Relaxed point defects in SiSe2 (P2/c)

Each is one defect in a periodic cell, named by the atoms that it adds and removes. Nearby atoms may have rearranged, and its site needn't be the most stable one. Unless it was free, the lattice is the bulk crystal's, which may come from another functional.

One Se vacancy (Se79Si40, charge -2), relaxed in r2SCAN+rVV10:
119
Lattice="0.0039 0 11.8038 -11.7083 0 5.8161 0 -24.1787 0" pbc="T T T"
Si -2.767 -19.463 1.503
Si -2.929 -9.679 1.456
Si -0.002 -9.67 1.491
Se -4.308 -18.184 2.656
Se -4.404 -8.464 2.719
Se -1.477 -10.873 2.76
Se -1.25 -1.07 2.847
Se -4.595 -22.974 2.931
Se -1.511 -20.639 2.953
Se -4.392 -13.347 3.11
Se -1.438 -6.044 3.131
Se -4.367 -3.636 3.093
Se -1.435 -15.787 3.194
Si -5.865 -14.564 4.367
Si -2.939 -14.561 4.409
Si -8.794 -14.515 4.38
Si -2.931 -4.852 4.388
Si -5.857 -4.817 4.368
Si -0.005 -4.808 4.414
Si -5.875 -0.038 4.359
Si -0.012 -14.548 4.486
Se -4.429 -15.803 5.64
Se -10.27 -6.023 5.624
Se -7.344 -3.62 5.635
Se -10.247 -15.728 5.657
Se -7.308 -13.343 5.664
Se -1.507 -13.325 5.711
Se -4.417 -6.034 5.661
Se -1.5 -3.604 5.661
Se -7.18 -23.004 5.787
Se -1.242 -22.922 5.838
Se -10.424 -1.166 5.809
Se -4.584 -1.162 5.88
Se -4.473 -20.51 6.002
Se -7.306 -17.939 6.03
Se -10.238 -10.878 6.041
Se -7.316 -8.459 6.042
Se -1.486 -18.176 6.13
Se -4.389 -10.871 6.054
Se -1.449 -8.473 6.081
Si -9.068 -19.176 7.171
Si -5.89 -24.115 7.307
Si -11.603 -24.035 7.271
Si -3.02 -19.376 7.343
Si -6.02 -19.322 7.259
Si -8.782 -9.668 7.322
Si -5.855 -9.665 7.33
Si -2.927 -9.679 7.35
Si -0.03 -19.41 7.383
Si 0 -9.681 7.383
Si -11.435 -19.526 7.508
Se -7.568 -20.541 8.396
Se -1.55 -20.63 8.593
Se -7.322 -10.865 8.611
Se -10.253 -8.456 8.592
Se -4.394 -8.458 8.616
Se -4.511 -18.258 8.651
Se -1.48 -10.879 8.653
Se -10.3 -22.985 8.821
Se -4.664 -22.889 8.794
Se -10.256 -17.919 8.75
Se -7.105 -1.208 8.77
Se -1.284 -1.034 8.866
Se -7.361 -15.757 9.045
Se -10.261 -13.353 9.009
Se -4.375 -13.354 8.993
Se -7.304 -6.033 8.994
Se -1.437 -6.045 9.029
Se -10.22 -3.622 8.961
Se -4.362 -3.638 9.002
Se -1.446 -15.766 9.077
Si -11.679 -24.161 10.214
Si -5.864 -24.164 10.257
Si -8.79 -14.515 10.324
Si -5.866 -14.538 10.278
Si -2.936 -14.55 10.31
Si -2.925 -4.857 10.294
Si -8.783 -4.836 10.259
Si -5.851 -4.82 10.276
Si -0.002 -4.816 10.316
Si -0.006 -14.541 10.364
Se -7.3 -13.278 11.547
Se -10.27 -6.013 11.534
Se -7.335 -3.621 11.544
Se -4.41 -15.745 11.571
Se -1.498 -13.339 11.617
Se -4.412 -6.04 11.567
Se -1.492 -3.619 11.574
Se -7.154 -22.978 11.721
Se -10.254 -15.633 11.68
Se -10.489 -1.209 11.741
Se -4.534 -1.11 11.745
Se -0.991 -22.696 11.773
Se -10.216 -20.524 11.89
Se -7.246 -18.223 11.926
Se -10.238 -10.895 11.934
Se -7.313 -8.477 11.944
Se -4.267 -20.632 11.995
Se -1.214 -18.397 12.04
Se -4.378 -10.884 11.965
Se -1.449 -8.47 11.991
Si -11.7 -24.079 13.176
Si -5.847 -24.12 13.213
Si -8.752 -19.364 13.214
Si -5.763 -19.407 13.216
Si -8.781 -9.687 13.22
Si -5.854 -9.681 13.236
Se -7.29 -20.557 14.503
Se -10.27 -18.275 14.546
Se -7.323 -10.882 14.516
Se -10.251 -8.469 14.486
Se -10.333 -22.94 14.619
Se -7.099 -1.226 14.637
Se -7.352 -15.69 14.853
Se -10.26 -13.286 14.933
Se -7.303 -6.034 14.887
Se -10.226 -3.62 14.865
Si -11.616 -24.078 16.127
Si -8.784 -4.84 16.154

One Se vacancy (Se79Si40, charge -1, atomic moments summing to 0.5 μB), relaxed in r2SCAN+rVV10:
119
Lattice="0.0039 0 11.8038 -11.7083 0 5.8161 0 -24.1787 0" pbc="T T T"
Si -2.76 -19.456 1.493
Si -2.928 -9.682 1.457
Si -0.002 -9.673 1.49
Se -4.298 -18.185 2.655
Se -4.404 -8.472 2.716
Se -1.476 -10.872 2.756
Se -4.587 -22.982 2.928
Se -1.474 -20.623 2.931
Se -1.25 -1.075 2.852
Se -4.387 -13.36 3.109
Se -1.435 -6.031 3.133
Se -4.365 -3.627 3.094
Se -1.435 -15.783 3.194
Si -5.869 -14.566 4.365
Si -2.942 -14.571 4.411
Si -8.798 -14.523 4.376
Si -5.857 -4.804 4.365
Si -2.93 -4.842 4.386
Si -0.004 -4.794 4.414
Si -5.869 -0.041 4.355
Si -0.014 -14.548 4.488
Se -4.434 -15.794 5.643
Se -10.269 -6.012 5.623
Se -7.344 -3.612 5.629
Se -10.252 -15.727 5.659
Se -7.314 -13.348 5.658
Se -1.517 -13.34 5.716
Se -4.419 -6.02 5.656
Se -1.502 -3.596 5.655
Se -7.182 -23.011 5.778
Se -1.241 -22.922 5.836
Se -10.428 -1.177 5.81
Se -4.582 -1.165 5.88
Se -4.474 -20.513 5.999
Se -7.349 -17.993 6.023
Se -10.238 -10.877 6.044
Se -7.316 -8.466 6.045
Se -1.488 -18.172 6.134
Se -4.387 -10.872 6.061
Se -1.449 -8.481 6.087
Si -9.073 -19.186 7.208
Si -5.89 -24.116 7.303
Si -11.601 -24.045 7.274
Si -3.024 -19.374 7.342
Si -6.023 -19.34 7.257
Si -8.782 -9.67 7.321
Si -5.856 -9.668 7.329
Si -0.03 -19.408 7.385
Si -2.928 -9.68 7.351
Si -0.001 -9.682 7.384
Si -11.435 -19.509 7.5
Se -7.577 -20.551 8.402
Se -1.555 -20.621 8.595
Se -4.524 -18.259 8.645
Se -7.323 -10.865 8.605
Se -10.254 -8.463 8.589
Se -4.397 -8.466 8.614
Se -1.48 -10.874 8.652
Se -10.292 -22.998 8.82
Se -4.667 -22.886 8.789
Se -10.269 -17.931 8.767
Se -7.105 -1.207 8.767
Se -1.284 -1.032 8.866
Se -7.353 -15.745 9.044
Se -10.263 -13.353 9.012
Se -4.377 -13.364 8.999
Se -7.304 -6.02 8.994
Se -1.436 -6.033 9.032
Se -10.22 -3.611 8.964
Se -4.361 -3.632 9.003
Se -1.448 -15.767 9.081
Si -11.677 -24.162 10.216
Si -5.866 -24.161 10.253
Si -2.937 -14.558 10.316
Si -8.793 -14.518 10.321
Si -5.864 -14.541 10.284
Si -8.783 -4.824 10.259
Si -5.852 -4.807 10.275
Si -2.926 -4.847 10.294
Si -0.002 -4.805 10.318
Si -0.01 -14.545 10.367
Se -7.304 -13.288 11.547
Se -10.271 -5.999 11.532
Se -7.335 -3.61 11.539
Se -4.415 -15.748 11.575
Se -1.501 -13.345 11.62
Se -4.414 -6.027 11.564
Se -1.493 -3.615 11.573
Se -7.152 -22.976 11.722
Se -10.255 -15.63 11.679
Se -10.482 -1.206 11.744
Se -4.533 -1.11 11.738
Se -0.991 -22.703 11.78
Se -10.215 -20.524 11.898
Se -7.239 -18.227 11.927
Se -10.237 -10.888 11.937
Se -7.311 -8.483 11.947
Se -4.255 -20.633 11.993
Se -1.197 -18.394 12.028
Se -4.377 -10.881 11.97
Se -1.45 -8.478 11.994
Si -11.698 -24.078 13.177
Si -5.843 -24.122 13.209
Si -8.746 -19.367 13.217
Si -5.755 -19.412 13.216
Si -8.781 -9.686 13.22
Si -5.853 -9.682 13.236
Se -7.281 -20.557 14.503
Se -10.265 -18.272 14.544
Se -7.323 -10.875 14.513
Se -10.252 -8.476 14.484
Se -10.336 -22.942 14.624
Se -7.097 -1.227 14.633
Se -7.351 -15.694 14.853
Se -10.265 -13.297 14.932
Se -7.303 -6.02 14.887
Se -10.227 -3.614 14.867
Si -11.617 -24.082 16.13
Si -8.784 -4.83 16.153

One Si vacancy (Se80Si39, charge -4), relaxed in r2SCAN+rVV10:
119
Lattice="0.0039 0 11.8038 -11.7083 0 5.8161 0 -24.1787 0" pbc="T T T"
Si -2.733 -19.321 1.45
Si 0.001 -9.673 1.475
Se -1.601 -20.731 2.693
Se -1.472 -10.877 2.737
Se -4.402 -8.473 2.709
Se -4.424 -18.233 2.785
Se -4.564 -22.925 2.926
Se -1.234 -1.085 2.895
Se -1.439 -15.822 3.134
Se -4.4 -13.38 3.089
Se -1.44 -5.999 3.147
Se -4.369 -3.588 3.106
Si -5.854 -24.127 4.384
Si -8.796 -14.591 4.408
Si -5.853 -14.593 4.385
Si -2.911 -14.587 4.36
Si -0.009 -14.594 4.414
Si -8.783 -4.793 4.366
Si -5.853 -4.763 4.383
Si -2.925 -4.793 4.4
Si -0.001 -4.754 4.422
Se -10.269 -15.825 5.633
Se -1.487 -13.306 5.618
Se -10.269 -5.997 5.619
Se -4.38 -15.751 5.67
Se -7.309 -13.383 5.68
Se -4.409 -5.995 5.662
Se -7.339 -3.589 5.66
Se -1.49 -3.559 5.676
Se -7.147 -22.926 5.842
Se -1.263 -22.925 5.869
Se -4.576 -1.153 5.877
Se -10.471 -1.086 5.866
Se -7.279 -18.223 5.992
Se -1.436 -18.244 6.049
Se -10.236 -10.878 6.03
Se -10.098 -20.729 6.069
Se -4.368 -20.631 6.104
Se -4.39 -10.905 6.067
Se -7.305 -8.475 6.057
Se -1.458 -8.491 6.095
Si -5.849 -24.08 7.317
Si -11.705 -23.933 7.289
Si -5.924 -19.403 7.328
Si -2.943 -19.38 7.346
Si -8.973 -19.319 7.317
Si -8.779 -9.688 7.324
Si -5.854 -9.699 7.339
Si 0.004 -19.409 7.376
Si -2.923 -9.718 7.358
Si 0.002 -9.712 7.377
Se -7.357 -20.514 8.65
Se -4.41 -18.171 8.574
Se -10.012 -17.87 8.598
Se -7.329 -10.891 8.612
Se -1.47 -10.923 8.643
Se -10.253 -8.461 8.581
Se -4.39 -8.489 8.619
Se -1.492 -20.55 8.672
Se -4.563 -22.976 8.846
Se -10.42 -22.813 8.785
Se -7.115 -1.166 8.761
Se -1.257 -1.15 8.822
Se -1.41 -15.71 8.964
Se -10.225 -13.409 8.961
Se -7.294 -5.998 9.007
Se -1.433 -5.985 9.039
Se -10.217 -3.585 8.963
Se -4.364 -3.587 9.017
Se -7.338 -15.89 9.063
Se -4.352 -13.351 9.051
Si -11.665 -24.094 10.214
Si -8.783 -14.637 10.273
Si -5.851 -14.614 10.289
Si -2.919 -14.633 10.301
Si -8.785 -4.797 10.262
Si -5.852 -4.765 10.285
Si -2.92 -4.797 10.307
Si 0.004 -4.754 10.331
Si -5.854 0.002 10.285
Si -0.034 -24.092 10.351
Se -4.361 -15.889 11.515
Se -7.352 -13.352 11.524
Se -10.272 -5.986 11.53
Se -10.294 -15.712 11.609
Se -1.476 -13.406 11.611
Se -4.41 -5.999 11.563
Se -7.343 -3.589 11.555
Se -1.488 -3.583 11.605
Se -7.145 -22.976 11.725
Se -10.446 -1.155 11.744
Se -1.276 -22.809 11.781
Se -4.592 -1.164 11.809
Se -10.207 -20.548 11.897
Se -4.346 -20.521 11.928
Se -10.233 -10.924 11.929
Se -7.287 -18.171 12.005
Se -1.693 -17.872 11.969
Se -4.376 -10.89 11.958
Se -7.314 -8.488 11.951
Se -1.45 -8.461 11.989
Si -11.704 -24.077 13.191
Si -8.759 -19.379 13.227
Si -8.78 -9.717 13.213
Si -5.851 -9.697 13.231
Si -2.924 -9.687 13.247
Si -5.859 -24.078 13.254
Si -5.777 -19.408 13.252
Se -7.338 -20.632 14.473
Se -10.268 -18.243 14.522
Se -7.314 -10.902 14.504
Se -10.247 -8.49 14.474
Se -10.433 -22.928 14.696
Se -7.127 -1.154 14.695
Se -7.321 -15.754 14.904
Se -7.294 -5.995 14.908
Se -10.214 -3.562 14.891
Se -10.214 -13.308 14.951
Si -11.693 -14.593 16.157

One Si vacancy (Se80Si39, charge -2), loosely relaxed in r2SCAN+rVV10:
119
Lattice="0.0039 0 11.8038 -11.7083 0 5.8161 0 -24.1787 0" pbc="T T T"
Si -2.921 -9.634 1.457
Se -0.922 -20.124 2.229
Se -4.086 -18.306 2.58
Se -1.467 -10.833 2.739
Se -4.388 -8.416 2.721
Se -1.268 -1.266 2.894
Se -4.542 -23.019 2.967
Se -4.428 -13.484 3.049
Se -1.444 -5.999 3.142
Se -4.365 -3.597 3.125
Se -1.338 -15.829 3.206
Si -2.911 -14.623 4.333
Si -5.844 -14.683 4.39
Si -8.777 -14.628 4.443
Si -5.855 -4.781 4.388
Si -2.929 -4.816 4.411
Si 0 -4.791 4.435
Si -5.864 -0.033 4.4
Se -4.34 -15.851 5.638
Se -10.35 -15.828 5.575
Se -1.574 -13.243 5.572
Se -10.276 -6.001 5.615
Se -7.263 -13.486 5.728
Se -4.415 -5.995 5.68
Se -7.355 -3.608 5.651
Se -1.488 -3.605 5.699
Se -7.19 -23.021 5.833
Se -1.269 -23.03 5.826
Se -10.442 -1.271 5.82
Se -4.603 -1.195 5.923
Se -10.236 -10.835 6.024
Se -4.396 -10.833 6.002
Se -7.314 -8.419 6.042
Se -4.549 -20.591 6.069
Se -1.484 -18.354 6.095
Se -1.434 -8.475 6.072
Se -7.622 -18.289 6.202
Se -10.789 -20.101 6.539
Si -5.897 -24.133 7.35
Si -2.923 -9.685 7.317
Si -11.706 -9.636 7.288
Si -8.782 -9.636 7.306
Si -5.853 -9.649 7.3
Si -11.705 -0.019 7.266
Si 0.002 -24.163 7.351
Si -0.004 -19.553 7.374
Si -6.098 -19.485 7.401
Si -3.043 -19.462 7.38
Si -9.133 -19.101 7.825
Se -1.554 -20.746 8.587
Se -1.485 -10.886 8.618
Se -7.322 -10.843 8.574
Se -4.383 -8.471 8.594
Se -10.251 -8.432 8.581
Se -7.565 -20.683 8.664
Se -4.545 -18.319 8.665
Se -10.433 -23.045 8.76
Se -4.629 -22.951 8.832
Se -1.411 -15.423 8.795
Se -7.14 -1.199 8.815
Se -1.284 -1.222 8.786
Se -10.226 -13.307 8.99
Se -4.381 -13.151 8.994
Se -7.298 -6.032 9.01
Se -1.437 -6.009 9.009
Se -10.207 -3.631 8.978
Se -4.377 -3.621 9.011
Se -7.339 -15.699 9.178
Se -9.944 -17.764 9.312
Si -2.911 -14.429 10.201
Si -11.699 -0.083 10.204
Si -11.703 -14.479 10.283
Si -5.842 -14.377 10.294
Si -8.78 -4.845 10.279
Si -5.853 -4.809 10.288
Si -2.927 -4.838 10.284
Si 0.002 -4.791 10.3
Si -0.003 -0.083 10.314
Si -5.861 -0.006 10.3
Si -8.774 -14.423 10.381
Se -1.771 -17.792 11.261
Se -4.346 -15.696 11.415
Se -10.277 -6.012 11.548
Se -1.457 -13.308 11.586
Se -7.304 -13.138 11.582
Se -4.4 -6.025 11.562
Se -7.338 -3.631 11.564
Se -1.492 -3.616 11.568
Se -10.423 -1.226 11.734
Se -7.101 -22.96 11.769
Se -1.256 -23.033 11.763
Se -10.276 -15.406 11.793
Se -4.578 -1.192 11.786
Se -4.155 -20.71 11.932
Se -7.156 -18.319 11.923
Se -10.156 -20.729 11.97
Se -10.215 -10.89 11.958
Se -4.377 -10.843 11.995
Se -7.317 -8.472 11.974
Se -1.448 -8.431 11.983
Si -2.581 -19.124 12.753
Si -8.672 -19.457 13.196
Si -5.615 -19.496 13.191
Si -11.704 -9.683 13.194
Si -5.827 -24.134 13.253
Si -8.775 -9.684 13.254
Si -5.845 -9.648 13.269
Se -7.178 -20.587 14.519
Se -10.238 -18.352 14.475
Se -10.264 -8.472 14.496
Se -7.301 -10.83 14.57
Se -10.43 -23.037 14.691
Se -7.117 -1.198 14.681
Se -10.209 -3.62 14.849
Se -7.341 -15.856 14.947
Se -7.283 -5.999 14.894
Se -10.11 -13.251 15.005
Si -11.689 -14.485 16.112
Si -8.778 -4.824 16.156

One Si vacancy (Se80Si39, charge -1, atomic moments summing to 0.6 μB), loosely relaxed in r2SCAN+rVV10:
119
Lattice="0.0039 0 11.8038 -11.7083 0 5.8161 0 -24.1787 0" pbc="T T T"
Si -2.921 -9.639 1.46
Si 0.001 -0.061 1.456
Se -0.83 -19.842 2.339
Se -4.138 -18.178 2.54
Se -1.467 -10.84 2.743
Se -4.391 -8.429 2.726
Se -1.263 -1.289 2.915
Se -4.529 -23.058 2.986
Se -4.419 -13.472 3.061
Se -1.445 -5.991 3.137
Se -4.361 -3.591 3.129
Se -1.341 -15.79 3.19
Si -2.908 -14.607 4.349
Si -5.839 -14.677 4.388
Si -8.768 -14.608 4.422
Si -5.857 -4.777 4.387
Si -2.927 -4.814 4.414
Si 0.002 -4.792 4.434
Si -5.86 -0.086 4.396
Se -4.338 -15.852 5.638
Se -10.336 -15.785 5.587
Se -1.559 -13.256 5.605
Se -10.277 -5.994 5.62
Se -7.361 -3.601 5.646
Se -7.262 -13.473 5.714
Se -4.419 -5.992 5.679
Se -1.484 -3.613 5.711
Se -7.193 -23.058 5.803
Se -1.274 -23.023 5.823
Se -10.447 -1.287 5.809
Se -4.607 -1.223 5.939
Se -4.55 -20.549 6.004
Se -10.238 -10.845 6.03
Se -4.386 -10.84 6.021
Se -7.313 -8.435 6.04
Se -1.488 -18.338 6.112
Se -1.437 -8.459 6.073
Se -7.588 -18.176 6.233
Se -10.911 -19.813 6.443
Si -5.907 -24.144 7.344
Si -5.852 -9.651 7.307
Si -2.923 -9.664 7.324
Si -11.706 -9.638 7.293
Si -8.781 -9.644 7.309
Si -0.002 -24.151 7.357
Si -0.007 -19.562 7.374
Si -6.095 -19.492 7.361
Si -3.048 -19.478 7.369
Si -9.1 -19.092 7.758
Se -7.615 -20.75 8.516
Se -1.562 -20.768 8.568
Se -7.319 -10.851 8.581
Se -1.481 -10.862 8.625
Se -4.39 -8.462 8.599
Se -10.248 -8.437 8.581
Se -10.445 -23.052 8.747
Se -4.564 -18.39 8.696
Se -4.648 -22.924 8.812
Se -1.4 -15.47 8.813
Se -7.152 -1.178 8.831
Se -1.298 -1.202 8.788
Se -10.201 -13.312 9.012
Se -4.41 -13.241 8.969
Se -7.297 -6.023 9.001
Se -1.445 -6.015 9.021
Se -10.208 -3.62 8.983
Se -4.378 -3.618 9.012
Se -7.346 -15.721 9.134
Se -9.958 -17.895 9.369
Si -2.901 -14.446 10.193
Si -11.701 -0.085 10.211
Si -5.859 -24.163 10.297
Si -11.697 -14.474 10.294
Si -5.835 -14.464 10.29
Si -8.778 -4.841 10.273
Si -5.855 -4.805 10.287
Si -2.933 -4.835 10.289
Si -0.004 -4.792 10.304
Si -0.009 -0.083 10.319
Si -8.768 -14.454 10.388
Se -1.725 -17.928 11.233
Se -4.317 -15.71 11.455
Se -10.271 -6.017 11.538
Se -1.465 -13.302 11.563
Se -7.26 -13.242 11.61
Se -4.407 -6.018 11.569
Se -7.34 -3.627 11.562
Se -1.497 -3.609 11.568
Se -10.413 -1.201 11.744
Se -1.258 -23.047 11.788
Se -7.074 -22.928 11.783
Se -10.274 -15.461 11.777
Se -4.565 -1.177 11.764
Se -7.157 -18.388 11.873
Se -10.16 -20.756 11.987
Se -10.22 -10.869 11.95
Se -4.375 -10.849 11.991
Se -7.31 -8.465 11.967
Se -1.449 -8.435 11.99
Se -4.12 -20.753 12.056
Si -2.625 -19.122 12.838
Si -8.675 -19.476 13.199
Si -5.633 -19.489 13.216
Si -11.703 -9.661 13.194
Si -8.775 -9.667 13.246
Si -5.812 -24.146 13.25
Si -5.845 -9.649 13.262
Se -10.238 -18.342 14.459
Se -7.31 -10.838 14.549
Se -10.258 -8.459 14.496
Se -7.179 -20.545 14.572
Se -10.438 -23.024 14.706
Se -7.111 -1.223 14.656
Se -10.219 -3.625 14.841
Se -7.334 -15.856 14.941
Se -7.285 -5.996 14.894
Se -10.111 -13.257 14.969
Si -11.682 -14.471 16.099
Si -8.783 -4.821 16.152

One interstitial Se atom (Se81Si40, charge -2), loosely relaxed in r2SCAN+rVV10:
121
Lattice="0.0039 0 11.8038 -11.7083 0 5.8161 0 -24.1787 0" pbc="T T T"
Si -0.059 -9.556 1.434
Si -2.819 -19.522 1.675
Se -4.47 -8.397 2.625
Se -1.559 -10.771 2.652
Se -1.314 -20.77 2.829
Se -4.308 -18.255 2.839
Se -4.332 -12.984 2.834
Se -1.246 -1.229 3.027
Se -4.502 -23.186 3.054
Se -1.582 -15.625 3.074
Se -1.375 -5.962 3.111
Se -4.31 -3.613 3.12
Si -5.981 -14.094 3.987
Si -3.088 -14.346 4.231
Si -0.131 -14.442 4.374
Si -8.736 -4.835 4.371
Si -5.806 -4.799 4.378
Si -2.872 -4.829 4.406
Si -5.799 -0.237 4.456
Se -4.741 -15.469 5.309
Se -7.37 -12.876 5.372
Se -10.159 -15.361 5.6
Se -1.625 -13.244 5.625
Se -10.231 -6.018 5.627
Se -4.364 -6.033 5.646
Se -7.293 -3.659 5.687
Se -1.45 -3.638 5.735
Se -1.222 -18.472 5.813
Se -7.048 -23.149 5.872
Se -10.185 -20.576 5.931
Se -10.403 -1.277 5.929
Se -1.229 -22.995 5.975
Se -10.299 -10.749 5.979
Se -4.445 -10.743 5.991
Se -7.38 -8.365 5.999
Se -1.52 -8.346 6.037
Se -4.532 -1.388 5.982
Se -4.18 -20.554 6.259
Se -7.059 -18.339 6.446
Si -11.627 -19.505 7.338
Si -8.844 -9.574 7.278
Si -5.919 -9.57 7.279
Si -2.994 -9.562 7.294
Si -0.064 -9.569 7.306
Si -8.708 -19.56 7.365
Si -5.788 -0.099 7.403
Si -11.672 -0.034 7.374
Si -2.925 -19.006 7.527
Se -3.686 -16.903 7.586
Si -5.774 -19.814 7.719
Se -7.518 -21.091 8.549
Se -10.177 -18.341 8.641
Se -7.38 -10.772 8.553
Se -1.54 -10.765 8.574
Se -10.309 -8.373 8.56
Se -4.465 -8.363 8.567
Se -1.365 -20.25 8.765
Se -10.36 -23.089 8.864
Se -4.486 -23.12 8.87
Se -7.454 -15.738 8.912
Se -4.424 -13.38 8.854
Se -10.363 -13.216 8.93
Se -7.098 -1.27 8.87
Se -1.226 -1.248 8.888
Se -1.385 -5.967 9.013
Se -7.256 -5.938 8.956
Se -10.168 -3.559 9.015
Se -4.307 -3.597 9.021
Se -1.338 -15.699 9.061
Se -4.585 -19.365 9.497
Si -5.922 -14.554 10.12
Si -2.978 -14.579 10.182
Si -8.88 -14.457 10.164
Si -0.059 -14.307 10.348
Si -11.658 -4.769 10.255
Si -8.73 -4.802 10.276
Si -5.805 -4.775 10.281
Si -2.875 -4.82 10.305
Si -11.674 -0.053 10.34
Si -5.771 -0.115 10.341
Se -7.35 -13.229 11.34
Se -4.491 -15.758 11.426
Se -10.361 -15.629 11.458
Se -1.689 -13.236 11.544
Se -10.218 -5.996 11.531
Se -4.368 -6.012 11.553
Se -7.285 -3.64 11.6
Se -1.446 -3.632 11.627
Se -7.026 -23.074 11.82
Se -10.319 -10.721 11.793
Se -4.433 -10.682 11.765
Se -7.387 -8.298 11.831
Se -4.5 -1.296 11.842
Se -10.389 -1.219 11.834
Se -1.235 -23.066 11.858
Se -1.488 -8.338 11.934
Se -7.065 -18.453 11.952
Se -10.016 -20.807 12.073
Se -1.433 -18.282 12.154
Se -4.209 -20.931 12.377
Si -11.58 -19.42 13.095
Si -2.987 -9.571 13.142
Si -8.847 -9.546 13.078
Si -5.912 -9.534 13.069
Si -11.662 -24.163 13.281
Si -8.63 -19.463 13.267
Si -5.777 -0.09 13.311
Si -5.717 -19.565 13.415
Se -10.096 -18.077 14.28
Se -7.374 -10.76 14.312
Se -10.3 -8.397 14.421
Se -7.524 -15.252 14.568
Se -7.269 -20.612 14.716
Se -7.086 -1.343 14.712
Se -10.4 -23.024 14.801
Se -10.455 -12.951 14.841
Se -7.251 -5.983 14.872
Se -10.162 -3.589 14.908
Si -8.876 -14.111 16
Si -11.66 -4.782 16.153
Si -11.664 -0.097 16.225

One interstitial Se atom (Se81Si40, charge -1, atomic moments summing to 0.6 μB), loosely relaxed in r2SCAN+rVV10:
121
Lattice="0.0039 0 11.8038 -11.7083 0 5.8161 0 -24.1787 0" pbc="T T T"
Si -0.038 -9.559 1.417
Si -2.882 -19.487 1.599
Se -4.448 -8.4 2.643
Se -1.529 -10.758 2.659
Se -1.409 -20.745 2.788
Se -4.335 -18.211 2.807
Se -4.363 -13.045 2.862
Se -4.509 -23.143 3.026
Se -1.478 -15.561 3.018
Se -1.263 -1.253 2.993
Se -1.393 -5.969 3.11
Se -4.325 -3.608 3.112
Si -5.895 -14.225 4.099
Si -2.985 -14.312 4.202
Si -0.04 -14.393 4.351
Si -8.745 -4.826 4.355
Si -5.819 -4.793 4.372
Si -2.887 -4.824 4.398
Si -5.795 -0.189 4.446
Se -4.523 -15.492 5.374
Se -7.308 -13.041 5.464
Se -10.185 -15.479 5.614
Se -1.541 -13.184 5.582
Se -10.239 -6.01 5.61
Se -4.376 -6.021 5.647
Se -1.152 -18.399 5.709
Se -7.306 -3.643 5.671
Se -1.46 -3.632 5.718
Se -7.053 -23.109 5.864
Se -1.255 -23.01 5.938
Se -10.418 -1.259 5.904
Se -10.239 -20.605 5.954
Se -10.281 -10.759 5.964
Se -4.424 -10.778 6.004
Se -7.35 -8.39 5.991
Se -1.501 -8.377 6.029
Se -4.528 -1.332 5.974
Se -4.314 -20.571 6.222
Se -7.17 -18.325 6.376
Si -2.791 -19.098 7.156
Si -11.687 -19.501 7.324
Si -8.822 -9.587 7.265
Si -5.896 -9.588 7.28
Si -2.97 -9.586 7.295
Si -0.043 -9.582 7.307
Si -11.703 -0.037 7.347
Si -8.774 -19.563 7.368
Si -5.788 -0.052 7.397
Si -5.863 -19.697 7.712
Se -3.789 -17.224 7.826
Se -7.366 -10.787 8.55
Se -10.287 -8.386 8.542
Se -7.532 -21.057 8.551
Se -1.488 -20.316 8.635
Se -10.239 -18.341 8.641
Se -1.512 -10.784 8.576
Se -4.44 -8.389 8.566
Se -10.417 -23.062 8.84
Se -7.101 -1.235 8.849
Se -4.507 -23.07 8.892
Se -4.385 -13.371 8.896
Se -10.236 -13.204 8.927
Se -1.244 -1.264 8.856
Se -7.367 -15.733 8.999
Se -7.265 -5.956 8.953
Se -1.4 -5.97 9
Se -10.181 -3.571 8.992
Se -4.324 -3.596 9.007
Se -1.319 -15.663 9.068
Se -4.902 -19.022 9.571
Si -5.859 -14.525 10.21
Si -2.913 -14.512 10.232
Si -8.799 -14.437 10.216
Si -11.67 -4.771 10.241
Si -8.742 -4.806 10.258
Si -5.819 -4.776 10.267
Si -2.89 -4.82 10.289
Si -11.699 -0.071 10.307
Si -5.788 -0.101 10.343
Se -4.392 -15.705 11.505
Se -10.315 -15.588 11.481
Se -7.295 -13.239 11.453
Se -1.562 -13.191 11.539
Se -10.229 -5.996 11.517
Se -4.381 -6.008 11.543
Se -7.301 -3.63 11.574
Se -1.458 -3.633 11.608
Se -7.052 -23.062 11.812
Se -1.281 -23.087 11.827
Se -10.285 -10.752 11.822
Se -4.415 -10.7 11.804
Se -4.523 -1.287 11.84
Se -10.399 -1.21 11.806
Se -1.473 -8.35 11.922
Se -7.363 -8.34 11.851
Se -7.186 -18.323 12.047
Se -10.046 -20.753 12.08
Se -1.459 -18.275 12.09
Se -4.319 -20.84 12.287
Si -11.605 -19.424 13.112
Si -8.824 -9.567 13.111
Si -5.893 -9.553 13.111
Si -2.966 -9.565 13.154
Si -11.687 -24.171 13.252
Si -8.688 -19.427 13.342
Si -5.791 -0.068 13.304
Si -5.789 -19.501 13.415
Se -10.216 -18.119 14.398
Se -7.355 -10.766 14.373
Se -10.288 -8.403 14.422
Se -7.3 -20.591 14.735
Se -7.396 -15.483 14.729
Se -7.092 -1.3 14.722
Se -10.445 -23.017 14.778
Se -10.294 -13.076 14.843
Se -7.258 -5.985 14.869
Se -10.174 -3.593 14.882
Si -8.795 -14.28 16.068
Si -11.671 -4.781 16.134
Si -11.696 -14.328 16.15
Si -11.697 -0.108 16.199
